Relaxed structures: amorphous SiO2/HfO2 with an oxide layer of 50% Li and 50% Tc

Each slab has the added oxide between SiO2 below and HfO2 above. Learned potentials melted, quenched and relaxed it. DFT then relaxed only its middle, for up to 12 steps.

A slab (Hf24Li4O112Si24Tc4), relaxed in r2SCAN:
168
Lattice="10.5 0 0 0 10.5 0 0 0 30" pbc="T T F"
O 6.931 1.698 5.242
O 6.355 4.455 5.472
O 7.755 9.486 5.467
O 8.863 3.273 5.591
O 6.727 7.056 5.742
O 9.401 7.14 5.83
Si 7.271 3.165 5.886
Si 6.895 0.259 6.044
O 5.298 10.439 6.046
O 0.881 2.665 6.079
Si 8.002 7.991 6.128
O 4.234 6.1 6.157
Si 5.842 5.8 6.287
O 1.516 6.285 6.295
O 3.029 1.208 6.664
Si 10.006 3.238 6.729
O 3.01 3.944 6.687
Si 10.464 6.344 6.836
Si 2.876 5.554 6.88
Si 2.219 2.569 6.998
Si 4.367 0.51 7.25
O 10.113 4.796 7.175
O 7.133 3.147 7.499
O 7.339 0.576 7.603
O 8.03 8.326 7.713
O 6.109 5.636 7.874
O 9.803 2.257 8.047
O 5.075 1.674 8.152
O 4.183 9.731 8.212
O 10.271 7.116 8.259
Si 6.678 1.872 8.37
O 2.779 5.827 8.48
O 1.797 2.549 8.578
Si 8.895 7.682 8.918
O 8.369 6.079 8.985
Si 7.005 5.415 9.114
Si 0.352 2.6 9.3
Si 3.839 9.325 9.772
O 6.9 2.199 9.937
O 10.447 4.069 9.872
Si 2.932 6.175 10.039
O 3.435 7.741 10.067
O 2.574 10.233 10.145
O 0.507 1.54 10.445
O 8.769 8.066 10.434
O 4.08 5.127 10.48
O 5.295 9.631 10.468
O 6.598 5.115 10.557
O 1.681 5.68 10.953
Si 1.458 0.381 11.179
O 0.216 9.791 11.228
Si 0.293 4.844 11.276
O 7.894 10.184 11.429
Si 5.257 4.964 11.533
Si 6.633 2.35 11.597
O 9.848 6.079 11.716
Si 6.287 9.989 11.721
O 5.493 3.453 11.983
Si 8.938 7.368 11.966
Si 9.4 10.08 12.136
O 5.933 1.008 12.184
O 8.047 2.829 12.192
O 0.074 3.659 12.376
O 2.135 0.848 12.489
O 5.145 6.181 12.554
O 7.567 6.792 12.551
O 5.971 8.827 12.788
O 9.656 0.971 12.927
O 9.334 8.624 12.909
Si 9.452 2.613 13.034
Si 6.178 7.274 13.245
Li 3.186 1.131 13.86
O 3.552 3.18 14.316
O 9.436 2.898 14.597
O 6.009 7.145 14.793
O 7.255 3.948 15.101
O 3.03 10.2 15.292
O 8.364 10.391 15.612
Li 9.72 1.467 15.762
Tc 3.432 4.002 15.803
O 2.06 5.002 15.83
O 9.313 5.573 15.825
O 1.098 8.207 15.879
O 5.665 10.228 15.917
Tc 8.586 4.098 16.145
O 4.804 5.027 16.126
O 0.611 0.373 16.254
Tc 1.809 9.679 16.361
Hf 5.353 7.071 16.675
Tc 7.116 10.421 16.766
O 3.604 7.764 16.936
O 3.325 2.815 17.028
O 9.871 3.024 17.011
Li 1.765 6.675 16.986
O 6.779 8.397 17.142
O 6.992 1.623 17.184
O 7.706 4.302 17.67
O 2.206 9.658 18.077
O 7.934 10.066 18.466
O 1.712 4.193 18.832
O 5.291 6.804 18.764
O 1.628 1.643 18.937
O 5.013 4.118 18.882
O 1.691 7.028 18.882
O 5.006 1.619 18.981
Hf 0.027 2.907 19.001
O 8.589 7.173 19.029
O 5.122 9.351 19.024
Hf 6.688 2.866 19.083
Hf 3.443 8.152 19.115
O 8.634 2.092 19.152
Hf 3.343 2.974 19.323
Hf 6.933 8.308 19.271
Li 10.342 8.017 19.428
O 10.133 4.524 20.106
O 10.297 9.821 20.11
O 7.033 4.476 20.341
Hf 1.565 5.649 20.338
Hf 8.618 0.47 20.393
Hf 5.153 5.506 20.416
Hf 1.498 0.331 20.465
Hf 5.065 0.277 20.464
Hf 8.631 5.826 20.469
O 3.139 9.646 20.504
O 3.345 4.453 20.731
O 6.754 1.738 20.849
O 3.487 6.954 20.792
O 6.981 9.717 20.752
O 3.342 1.684 20.931
O 10.421 1.778 20.903
O 6.772 6.968 20.917
O 10.418 6.885 20.972
O 1.609 0.563 22.556
O 5.112 0.563 22.556
O 8.607 0.557 22.553
O 1.604 5.812 22.554
O 5.11 5.814 22.551
O 8.613 5.807 22.552
O 1.61 3.088 22.745
O 5.109 3.09 22.742
O 8.609 3.083 22.748
O 1.61 8.338 22.745
O 5.109 8.34 22.743
O 8.611 8.334 22.745
Hf 3.359 1.972 23.037
Hf 6.858 1.97 23.038
Hf 10.36 1.969 23.037
Hf 3.358 7.224 23.035
Hf 6.858 7.221 23.033
Hf 10.359 7.218 23.038
Hf 1.609 4.556 24.136
Hf 5.109 4.557 24.133
Hf 8.609 4.555 24.136
Hf 1.61 9.805 24.138
Hf 5.11 9.806 24.136
Hf 8.609 9.803 24.136
O 3.36 0.597 24.508
O 6.86 0.597 24.512
O 10.357 0.595 24.508
O 3.358 5.848 24.504
O 6.859 5.848 24.504
O 10.357 5.845 24.513
O 3.36 3.407 24.562
O 6.856 3.407 24.563
O 10.361 3.404 24.563
O 3.36 8.655 24.564
O 6.858 8.655 24.56
O 10.36 8.654 24.564

A slab (Hf24Li4O112Si24Tc4), relaxed in r2SCAN:
168
Lattice="10.5 0 0 0 10.5 0 0 0 30" pbc="T T F"
O 0.493 5.216 5.217
O 2.573 7.153 5.405
O 10.473 7.84 5.66
O 10.097 2.412 5.821
Si 1.056 6.641 5.843
O 5.292 7.533 5.925
O 3.752 9.564 5.957
O 7.954 8.522 6.07
Si 0.107 3.94 6.209
O 7.368 5.939 6.285
Si 3.743 7.962 6.257
O 5.491 1.182 6.424
Si 6.806 7.455 6.541
O 10.063 10.273 6.547
Si 9.496 8.738 6.612
O 2.925 1.389 6.696
Si 4.159 0.345 6.849
Si 9.605 1.288 6.929
O 1.523 3.655 6.913
O 8.011 1.134 6.957
O 6.892 3.44 7.077
O 9.396 4.462 7.147
Si 7.82 4.749 7.31
Si 6.64 1.864 7.355
O 1.114 6.364 7.435
Si 2.595 2.684 7.587
O 3.295 7.754 7.822
O 3.906 3.559 7.906
O 6.683 7.696 8.152
O 9.544 8.254 8.174
O 10.08 1.79 8.423
O 5.128 5.672 8.374
O 4.412 10.347 8.386
Si 2.109 6.927 8.567
O 7.615 5.301 8.829
O 6.284 1.548 8.92
O 2.072 2.208 9.023
Si 4.027 4.717 9.027
Si 6.416 6.373 9.037
O 2.696 5.594 9.298
Si 5.324 0.438 9.6
Si 0.549 2.22 9.622
O 1.242 7.776 9.61
Si 10.14 8.06 9.658
O 0.217 3.669 10.266
O 9.979 9.474 10.352
O 6.234 9.855 10.38
O 4.618 4.275 10.472
O 6.209 6.901 10.495
O 9.409 6.954 10.61
O 4.441 1.178 10.756
O 0.291 1.231 10.89
Si 9.878 0.018 11.539
O 8.299 0.09 11.895
Si 0.239 3.914 11.88
Si 6.826 9.872 11.904
Si 5.048 4.412 12.037
Si 5.714 7.158 12.018
O 0.501 5.52 12.136
Si 9.725 6.582 12.177
O 4.193 7.476 12.221
Si 4.931 1.554 12.272
O 5.733 2.97 12.37
Li 1.714 0.994 12.511
O 1.502 3.081 12.478
O 6.771 8.364 12.5
O 9.425 3.378 12.63
O 5.989 5.595 12.568
O 5.889 0.376 12.792
Li 2.747 6.57 12.791
O 10.233 8.007 12.82
O 3.639 4.522 12.873
O 0.19 10.374 12.94
O 3.542 1.816 13.099
O 8.603 5.941 13.11
Si 2.798 3.256 13.441
O 3.68 9.781 14.148
Hf 8.653 4.258 14.239
Tc 10.077 9.042 14.395
O 2.223 7.46 14.54
O 8.622 9.965 14.765
O 2.433 3.426 14.942
O 6.665 3.97 15.127
O 4.992 7.575 15.147
Tc 3.55 8.447 15.147
O 8.309 2.253 15.172
O 10.2 4.612 15.259
O 9.874 7.603 15.273
Li 0.76 6.273 15.411
O 0.715 9.927 15.408
O 5.424 1.583 15.48
Tc 6.649 2.51 16.127
Hf 9.45 0.693 16.314
O 7.325 6.155 16.395
O 0.13 2.079 16.546
Hf 1.256 3.728 16.542
O 3.328 9.07 16.773
O 1.662 5.718 16.894
O 7.585 1.168 17.183
O 6.753 8.725 17.254
O 5.98 3.161 17.641
Tc 6.636 7.078 17.633
O 2.651 2.889 17.684
Li 4.285 1.974 17.903
O 9.848 10.227 17.921
O 4.994 6.585 18.026
O 10.084 7.31 18.419
O 5.206 0.308 18.466
O 0.52 4.053 18.561
Hf 1.186 6.218 18.726
Hf 3.627 9.641 18.822
O 7.488 6.799 19.103
O 2.595 7.732 19.054
O 2.1 0.308 19.188
Hf 7.167 0.464 19.205
O 7.888 4.149 19.298
O 8.972 1.598 19.531
O 4.241 2.786 19.613
Hf 2.38 3.216 19.601
Hf 0.118 0.268 19.657
Hf 6.033 3.635 19.785
O 2.688 5.224 19.885
O 7.98 9.322 19.909
Hf 9.597 3.609 19.96
Hf 4.089 6.803 20.084
Hf 9.172 7.67 20.084
O 4.837 8.666 20.13
O 6.471 1.845 20.496
O 0.731 2.171 20.48
O 5.539 5.438 20.517
O 10.403 5.597 20.459
O 0.19 8.947 20.515
O 4.266 0.196 22.137
O 9.517 0.193 22.133
O 4.266 3.7 22.139
O 9.518 3.694 22.129
O 4.266 7.196 22.14
O 9.515 7.194 22.13
O 1.546 0.193 22.337
O 6.796 0.192 22.323
O 1.548 3.691 22.333
O 6.797 3.692 22.325
O 1.547 7.194 22.335
O 6.793 7.19 22.331
Hf 0.434 1.942 22.618
Hf 5.681 1.942 22.614
Hf 0.434 5.442 22.615
Hf 5.679 5.44 22.622
Hf 0.433 8.942 22.618
Hf 5.681 8.942 22.617
Hf 3.021 0.192 23.725
Hf 8.267 0.19 23.715
Hf 3.019 3.692 23.726
Hf 8.269 3.69 23.714
Hf 3.019 7.192 23.727
Hf 8.27 7.189 23.716
O 4.316 1.946 24.091
O 7.123 1.94 24.138
O 9.565 1.945 24.089
O 1.873 5.443 24.146
O 4.316 5.443 24.101
O 7.124 5.438 24.144
O 9.565 5.44 24.086
O 1.875 8.943 24.149
O 4.318 8.945 24.095
O 7.125 8.943 24.139
O 9.566 8.939 24.089
O 1.874 1.943 24.15

A slab (Hf24Li4O112Si24Tc4), relaxed in r2SCAN:
168
Lattice="10.5 0 0 0 10.5 0 0 0 30" pbc="T T F"
O 1.396 0.926 5.363
O 4.021 1.155 5.404
O 2.792 8.955 5.41
O 6.609 2.054 5.558
O 0.823 3.657 5.668
Si 2.76 0.124 5.823
O 9.337 1.757 5.81
O 4.731 3.863 5.933
O 4.261 6.503 5.86
Si 0.438 2.083 6.053
Si 5.057 2.26 6.091
Si 2.963 7.455 6.24
O 1.676 6.366 6.257
O 9.622 5.495 6.469
Si 7.914 2.068 6.563
Si 0.707 5.04 6.607
Si 5.08 5.308 6.658
O 6.716 5.609 6.671
Si 8.201 5.135 7.24
O 8.079 3.522 7.267
O 2.84 0.066 7.442
O 0.707 1.94 7.635
O 5.08 1.998 7.704
O 3.342 8.028 7.717
O 7.493 1.018 7.754
O 5.368 9.921 8.017
O 1.086 4.467 8.119
O 4.499 5.243 8.187
Si 3.788 9.513 8.21
Si 6.01 0.874 8.433
O 8.447 5.785 8.697
Si 0.792 3.009 8.838
O 9.679 7.907 9.621
O 9.818 0.12 9.747
O 2.12 2.624 9.667
Si 4.023 5.566 9.73
O 10.008 2.801 9.767
O 3.539 9.499 9.825
O 6.196 1.124 10.022
O 2.432 5.609 10.037
Si 9.145 6.412 10.004
O 4.441 7.051 10.23
O 10.384 5.469 10.4
Si 9.349 9.234 10.502
O 7.714 9.294 10.621
Si 9.883 1.453 10.664
O 4.637 4.445 10.732
Si 4.041 8.441 10.957
Si 1.291 5.355 11.143
Si 2.018 2.487 11.277
O 8.178 6.479 11.293
O 8.509 1.712 11.449
Si 6.904 1.484 11.459
O 0.823 1.365 11.553
O 5.373 8.793 11.746
O 3.535 2.208 11.757
O 1.468 3.898 11.821
O 10.051 9.276 11.921
O 6.148 2.775 12.021
Si 4.669 3.398 11.966
Si 6.866 9.264 12
Li 1.262 9.87 11.956
O 2.893 8.592 12.122
O 1.317 6.355 12.386
O 6.726 0.284 12.54
Si 7.976 6.694 12.911
O 7.601 8.329 13.088
O 4.353 4.068 13.412
O 6.908 5.788 13.558
O 9.494 6.776 13.624
Li 9.476 8.893 13.619
Si 0.599 6.727 13.781
Si 2.812 8.442 13.78
O 1.167 8.268 14.028
O 2.296 2.637 14.074
Li 5.192 5.784 14.165
O 3.546 7.159 14.389
O 3.262 9.827 14.477
Tc 3.524 3.268 15.027
O 1.134 5.831 15.007
O 4.556 1.973 15.396
O 8.69 9.353 15.511
O 8.698 4.631 15.635
O 4.136 4.958 15.668
O 5.926 9.759 15.954
O 7.818 1.336 16.096
Hf 2.674 6.263 16.15
O 6.829 6.453 16.448
Hf 3.819 10.004 16.377
Tc 7.551 10.222 16.398
O 2.48 3.449 16.499
O 9.581 6.939 16.69
O 2.916 8.235 16.732
Tc 8.36 5.777 16.803
O 2.77 0.869 17.153
O 6.468 3.452 17.378
O 1.79 6.24 18.046
O 7.71 9.857 18.129
O 5.136 1.226 18.164
Hf 2.301 2.462 18.332
O 8.534 4.668 18.336
O 0.523 1.375 18.451
O 4.498 6.593 18.476
O 4.448 9.254 18.48
O 0.812 3.867 18.584
O 7.892 7.168 18.705
O 0.951 9.001 18.711
O 7.785 1.941 18.797
Tc 5.924 2.697 18.769
O 4.234 3.539 18.763
Hf 2.657 7.98 18.823
Hf 9.636 2.782 19.015
Hf 6.055 7.785 19.006
Li 9.732 8.074 19.015
O 2.721 1.23 19.912
Hf 4.311 5.268 20.045
Hf 1.075 5.375 19.956
Hf 0.808 10.491 20
Hf 4.392 0.111 20.06
Hf 8.196 5.699 20.132
Hf 7.923 0.291 20.164
O 6.235 3.903 20.219
O 9.963 6.563 20.167
O 6.047 1.329 20.399
O 6.133 6.424 20.431
O 2.716 6.574 20.37
O 9.627 1.368 20.468
O 2.624 4.034 20.522
O 6.216 9.235 20.455
O 2.752 9.277 20.532
O 9.496 9.388 20.459
O 9.582 4.056 20.556
O 0.91 5.149 22.163
O 4.413 5.147 22.164
O 7.907 5.149 22.164
O 0.905 10.398 22.163
O 4.415 10.398 22.165
O 7.905 10.398 22.166
O 0.91 2.618 22.352
O 4.412 2.617 22.354
O 7.914 2.618 22.356
O 0.905 7.869 22.366
O 4.409 7.868 22.363
O 7.903 7.867 22.365
Hf 2.661 3.732 22.641
Hf 6.162 3.735 22.641
Hf 9.661 3.733 22.642
Hf 2.657 8.98 22.648
Hf 9.654 8.981 22.65
Hf 6.157 8.985 22.653
Hf 0.908 1.145 23.746
Hf 4.409 1.146 23.748
Hf 7.909 1.147 23.75
Hf 0.906 6.392 23.753
Hf 4.408 6.393 23.753
Hf 7.904 6.392 23.754
O 2.657 5.093 24.119
O 6.158 5.095 24.123
O 9.658 5.095 24.121
O 2.658 10.346 24.119
O 6.158 10.35 24.129
O 9.655 10.347 24.122
O 2.658 2.288 24.166
O 6.16 2.292 24.167
O 9.662 2.29 24.172
O 2.657 7.536 24.175
O 6.154 7.539 24.181
O 9.653 7.536 24.177

A slab (Hf24Li4O112Si24Tc4), relaxed in r2SCAN:
168
Lattice="10.5 0 0 0 10.5 0 0 0 30" pbc="T T F"
O 1.267 0.123 5.317
O 0.49 7.967 5.421
O 6.557 0.323 5.511
O 2.345 2.781 5.489
O 3.813 0.568 5.629
O 9.202 10.196 5.558
O 9.549 5.747 5.81
Si 2.338 1.19 5.946
O 5.148 8.707 5.918
Si 0.176 9.542 5.889
O 1.743 5.409 5.974
O 7.135 4.186 6.135
O 4.388 4.452 6.202
Si 0.481 6.482 6.207
O 7.004 6.656 6.231
Si 5.132 10.328 6.174
Si 2.765 4.144 6.344
Si 7.849 10.387 6.442
Si 8.097 5.47 6.51
Si 6.256 7.944 6.849
Si 5.749 4.013 7.025
O 7.51 8.94 7.113
O 1.971 1.234 7.53
O 0.181 9.492 7.503
O 5.652 2.505 7.579
O 7.8 0.941 7.704
O 5.297 0.058 7.8
O 0.517 6.892 7.781
O 2.685 3.723 7.914
O 8.501 5.274 8.086
O 5.387 7.601 8.18
Si 6.307 1.23 8.351
O 5.978 4.854 8.416
Si 0.326 8.301 8.571
Si 2.272 2.344 8.66
Si 7.332 5.215 9.201
O 9.551 8.164 9.521
O 1.657 8.339 9.521
O 3.355 1.776 9.703
O 1.018 2.763 9.719
Si 6.036 7.833 9.684
Li 9.836 1.51 9.76
O 6.798 9.248 9.803
O 6.197 1.479 9.934
O 7.118 6.635 9.909
O 7.651 4.037 10.271
O 8.906 0.301 10.557
O 1.906 10.479 10.731
O 4.945 7.756 10.851
Si 1.729 8.922 11.042
Si 7.779 9.824 11.016
Si 9.555 7.78 11.102
Si 2.929 1.134 11.159
O 2.909 3.982 11.188
O 9.562 6.178 11.226
Si 1.438 3.295 11.279
Si 5.914 1.25 11.524
O 5.508 4.861 11.497
Si 6.919 4.058 11.723
O 0.401 8.391 11.789
O 8.271 8.453 11.765
O 4.353 0.967 11.883
O 0.187 4.006 11.98
O 3.156 6.194 11.972
O 6.737 0.009 12.084
O 1.891 1.979 12.102
Si 3.977 4.793 12.124
O 2.923 8.691 12.101
Si 4.052 7.543 12.171
O 6.421 2.61 12.291
Si 9.632 5.169 12.489
O 8.106 4.571 12.725
O 4.709 7.286 13.583
O 4.263 4.411 13.664
O 10.258 5.936 13.755
Li 1.624 6.453 13.938
O 9.108 8.537 14.201
Li 5.529 3.196 14.377
O 8.113 6.18 15.087
O 6.045 1.463 15.186
Hf 4.722 5.955 15.155
Tc 9.464 7.302 15.24
O 2.721 0.499 15.444
O 2.691 5.739 15.482
O 0.767 7.496 15.463
O 6.004 7.478 15.658
O 6.091 4.523 15.798
O 8.274 10.474 15.865
O 8.398 2.755 16.063
Tc 7.386 1.335 16.235
Hf 7.936 4.779 16.699
O 9.989 5.385 16.699
O 9.107 7.983 16.848
Hf 1.383 6.097 16.891
Tc 3.197 0.146 17.004
O 4.559 9.565 17.014
O 4.465 6.269 17.315
Hf 5.843 7.795 17.479
O 6.785 1.205 17.858
O 3.582 1.611 17.875
O 1.904 9.981 17.902
O 7.345 6.344 18.021
Li 5.375 3.91 18.075
O 2.071 7.551 18.184
O 7.294 3.881 18.372
O 2.05 5.004 18.564
O 7.163 8.911 18.616
Hf 8.847 7.658 18.934
Hf 3.642 6.303 19.146
O 9.042 1.722 19.291
O 1.281 1.755 19.29
O 4.668 8.053 19.398
O 10.32 8.797 19.449
O 5.115 2.766 19.6
O 9.856 5.974 19.559
O 5.2 5.301 19.738
Hf 1.67 8.774 19.869
Hf 6.822 1.803 19.978
Hf 7.09 5.207 19.98
Hf 3.492 1.789 20.076
O 5.15 0.381 20.187
Tc 10.413 1.714 20.329
Hf 0.938 5.024 20.281
Hf 6.128 9.18 20.34
O 2.254 6.889 20.649
O 7.618 7.164 20.595
O 2.618 10.427 20.63
O 7.62 0.037 20.73
O 2.608 3.524 20.724
O 7.652 3.465 20.789
O 10.329 3.451 20.857
O 10.36 0.18 21.02
O 1.237 1.78 22.321
O 6.483 1.786 22.326
O 1.229 5.284 22.325
O 6.481 5.279 22.311
O 1.23 8.774 22.326
O 6.484 8.775 22.319
O 3.761 1.778 22.52
O 9.01 1.782 22.514
O 3.755 5.279 22.513
O 9.008 5.282 22.523
O 3.758 8.777 22.514
O 9.009 8.783 22.527
Hf 2.646 0.028 22.805
Hf 7.897 0.032 22.81
Hf 2.645 3.529 22.804
Hf 7.894 3.532 22.805
Hf 2.64 7.029 22.808
Hf 7.896 7.031 22.805
Hf 5.229 1.779 23.909
Hf 10.481 1.781 23.903
Hf 5.231 5.278 23.896
Hf 10.479 5.281 23.912
Hf 5.229 8.776 23.902
Hf 10.481 8.78 23.913
O 1.274 0.031 24.276
O 4.083 0.027 24.333
O 6.523 0.028 24.277
O 9.334 0.037 24.338
O 1.274 3.532 24.276
O 4.083 3.53 24.33
O 6.523 3.536 24.277
O 9.332 3.529 24.333
O 1.273 7.031 24.286
O 4.082 7.029 24.329
O 6.522 7.026 24.272
O 9.331 7.032 24.338

A slab (Hf24Li4O112Si24Tc4), relaxed in r2SCAN:
168
Lattice="10.5 0 0 0 10.5 0 0 0 30" pbc="T T F"
O 7.506 3.908 5.161
O 10.264 2.8 5.438
O 5.923 6.235 5.351
Si 8.931 3.667 5.947
Si 6.281 4.722 5.922
O 4.933 3.802 5.994
O 3.517 6.931 5.979
O 5.306 8.948 5.992
O 1.143 0.468 6.068
O 2.437 2.69 6.075
Si 5.055 7.336 6.216
O 4.754 1.205 6.286
O 9.44 5.187 6.257
Si 0.943 2.064 6.354
O 1.452 8.335 6.474
Si 3.985 2.627 6.623
O 1.377 5.684 6.799
Si 2.263 7.018 6.982
Si 4.836 10.209 6.951
Si 1.723 9.815 7.053
O 8.547 2.899 7.33
O 6.855 5.044 7.411
O 3.308 9.922 7.378
Si 10.419 5.594 7.478
O 5.298 7.05 7.803
O 0.447 2.175 7.923
O 3.798 2.827 8.227
O 10.167 6.987 8.254
O 5.816 10.239 8.257
Si 6.586 6.3 8.395
Si 9.658 3 8.508
O 7.691 7.498 8.46
O 1.031 9.946 8.475
O 2.628 7.058 8.563
O 10.247 4.505 8.66
Si 9.085 7.54 9.306
Si 5.778 0.199 9.843
O 8.893 2.5 9.806
Si 3.908 2.663 9.827
O 6.602 5.507 9.791
O 5.209 1.716 10.027
O 9.732 8.853 9.97
Si 0.716 9.656 10.026
Si 2.702 7.232 10.148
O 7.256 0.05 10.493
O 2.542 2.058 10.483
O 4.122 4.111 10.558
O 4.288 7.21 10.615
O 1.806 8.511 10.574
O 8.77 6.685 10.697
O 4.807 9.814 10.831
O 2.132 5.893 10.894
O 0.588 0.384 10.992
Si 7.549 5.649 11.084
Si 8.972 2.873 11.379
O 8.201 4.297 11.626
Si 3.118 4.819 11.635
O 0.047 2.971 11.676
Si 1.545 2.331 11.775
Si 4.99 6.879 12.047
Li 9.248 8.175 11.975
Si 7.679 0.225 12.092
O 6.54 6.404 12.104
O 8.205 1.772 12.258
O 2.303 3.702 12.4
Si 4.892 9.777 12.469
O 8.801 9.756 12.629
Li 10.45 0.208 12.748
O 4.012 5.727 12.725
O 6.253 0.037 12.901
O 4.9 8.199 12.966
O 1.583 1.392 13.098
O 3.578 10.328 13.169
Si 2.676 0.766 14.142
O 10.29 5.413 14.328
Li 3.439 6.646 14.547
O 6.867 5.892 14.811
O 3.64 1.762 14.92
O 1.349 3.349 15.015
O 1.716 10.375 15.1
Tc 0.784 4.826 15.551
O 5.486 3.71 15.732
O 8.638 2.992 15.767
O 2.003 6.119 15.839
Tc 5.93 5.343 16.075
O 4.531 6.46 16.165
O 8.896 6.723 16.238
O 9.89 0.926 16.834
Hf 4.187 2.254 16.816
O 6.868 1.43 16.856
O 10.413 4.574 17.021
Hf 1.228 10.252 17.021
Tc 8.479 1.975 17.096
O 3.083 3.746 17.186
O 10.205 8.732 17.248
O 3.108 0.648 17.396
O 7.336 8.518 17.417
O 6.84 5.339 17.495
O 2.341 8.588 17.481
Tc 8.877 7.684 17.612
Hf 2.985 6.663 17.827
O 8.647 3.147 18.443
O 4.49 5.559 18.721
O 9.019 6.125 18.671
O 4.867 2.724 18.781
O 1.665 5.598 18.796
O 8.237 0.604 18.897
O 1.354 0.123 19.04
O 5.178 10.454 19.029
O 1.383 3.031 19.116
Hf 3.273 9.764 19.103
Hf 10.415 4.424 19.246
Hf 3.196 3.937 19.334
Li 6.477 3.957 19.374
Hf 7.007 9.575 19.353
O 3.702 7.826 19.466
O 8.789 8.374 19.518
O 6.463 7.864 20.323
Hf 5.068 1.522 20.543
Hf 4.897 6.505 20.523
Hf 1.254 1.493 20.571
Hf 8.491 1.612 20.638
O 10.061 2.847 20.612
Hf 8.285 6.691 20.607
O 3.236 2.452 20.735
O 6.724 2.618 20.662
O 6.701 5.407 20.828
O 9.921 5.449 20.904
O 3.432 5.181 21.004
O 3.215 10.467 20.954
O 6.782 0.085 21.063
O 10.131 0.323 21.091
O 1.43 1.298 22.672
O 4.931 1.302 22.672
O 8.431 1.297 22.674
O 1.429 6.545 22.657
O 4.927 6.549 22.656
O 8.433 6.546 22.66
O 1.43 4.016 22.857
O 4.932 4.021 22.859
O 8.434 4.016 22.855
O 1.429 9.271 22.864
O 4.932 9.274 22.867
O 8.43 9.27 22.863
Hf 3.18 5.132 23.138
Hf 6.684 5.132 23.136
Hf 10.183 5.133 23.138
Hf 3.18 10.384 23.155
Hf 6.682 10.386 23.157
Hf 10.18 10.385 23.155
Hf 1.429 7.791 24.246
Hf 4.93 7.792 24.246
Hf 8.43 7.794 24.247
Hf 1.431 2.548 24.255
Hf 4.932 2.55 24.254
Hf 8.433 2.55 24.254
O 3.182 1.25 24.63
O 6.682 1.253 24.631
O 10.184 1.251 24.631
O 3.179 6.495 24.614
O 6.679 6.498 24.61
O 10.184 6.496 24.615
O 3.18 3.693 24.671
O 6.684 3.695 24.669
O 10.181 3.695 24.673
O 3.179 8.936 24.675
O 6.681 8.938 24.679
O 10.178 8.938 24.677
